Relaxed structures: SrFI on GeS

In the stack, the two sheets are strained by up to about 3% to share a cell.

The stack (F20Ge22I20S22Sr20), relaxed in r2SCAN+rVV10:
104
Lattice="8.4267 0 0 0.5776 21.1366 0 0 0 26.1081" pbc="T T F"
Ge 2.541 0.679 7.012
Ge 7.957 2.603 6.993
Ge 4.938 4.521 7.007
Ge 1.928 6.434 7.008
Ge 7.339 8.373 7.013
Ge 4.328 10.288 6.98
Ge 1.313 12.199 7.012
Ge 6.734 14.131 7.009
Ge 3.728 16.052 7.002
Ge 0.714 17.974 6.989
Ge 6.138 19.887 7.008
S 1.358 15.654 7.245
S 0.172 0.286 7.297
S 5.585 2.205 7.262
S 2.572 4.12 7.314
S 7.984 6.055 7.287
S 4.975 7.97 7.269
S 1.963 9.887 7.295
S 7.375 11.812 7.3
S 4.366 13.738 7.296
S 6.774 17.576 7.312
S 3.764 19.501 7.281
S 2.882 1.249 9.337
S 8.286 3.165 9.305
S 5.275 5.083 9.324
S 2.267 6.999 9.322
S 7.69 8.936 9.342
S 4.666 10.841 9.285
S 1.654 12.769 9.331
S 7.077 14.691 9.324
S 4.058 16.622 9.329
S 1.044 18.532 9.297
S 6.463 20.444 9.325
Ge 5.266 1.64 9.58
Ge 2.226 3.565 9.626
Ge 7.642 5.481 9.598
Ge 4.645 7.418 9.587
Ge 1.643 9.321 9.61
Ge 7.03 11.248 9.614
Ge 4.027 13.156 9.603
Ge 1.03 15.106 9.564
Ge 6.429 17 9.625
Ge 3.405 18.945 9.595
Ge 8.83 20.853 9.608
I 0.366 2.28 13.103
I 4.566 2.291 13.147
I 0.498 6.525 13.122
I 4.695 6.492 13.137
I 0.596 10.746 13.122
I 4.811 10.734 13.109
I 4.934 14.976 13.107
I 0.831 19.188 13.116
I 5.055 19.198 13.121
I 0.703 14.953 13.158
Sr 2.415 0.17 14.763
Sr 6.631 0.169 14.767
Sr 2.527 4.397 14.765
Sr 6.751 4.396 14.768
Sr 2.646 8.626 14.767
Sr 6.864 8.626 14.763
Sr 2.767 12.849 14.767
Sr 6.972 12.851 14.765
Sr 2.884 17.081 14.766
Sr 7.088 17.082 14.765
F 0.309 0.169 16.108
F 4.523 0.169 16.109
F 2.472 2.282 16.11
F 6.689 2.282 16.105
F 0.427 4.397 16.11
F 4.642 4.397 16.11
F 2.592 6.511 16.106
F 6.804 6.511 16.103
F 0.541 8.628 16.111
F 4.755 8.626 16.106
F 2.706 10.738 16.106
F 6.917 10.737 16.107
F 0.657 12.849 16.111
F 4.869 12.851 16.109
F 2.824 14.966 16.106
F 7.034 14.966 16.109
F 0.774 17.08 16.106
F 4.986 17.08 16.11
F 2.936 19.194 16.105
F 7.151 19.195 16.107
Sr 4.697 6.511 17.45
Sr 0.715 14.966 17.449
Sr 0.368 2.283 17.453
Sr 4.58 2.284 17.45
Sr 0.484 6.512 17.45
Sr 0.598 10.739 17.452
Sr 4.813 10.737 17.452
Sr 4.929 14.966 17.452
Sr 0.83 19.192 17.452
Sr 5.043 19.194 17.451
I 2.417 0.169 19.101
I 6.63 0.17 19.101
I 2.533 4.398 19.101
I 6.747 4.398 19.101
I 2.648 8.625 19.101
I 6.861 8.624 19.101
I 2.764 12.852 19.1
I 6.977 12.852 19.101
I 2.88 17.079 19.1
I 7.093 17.08 19.101
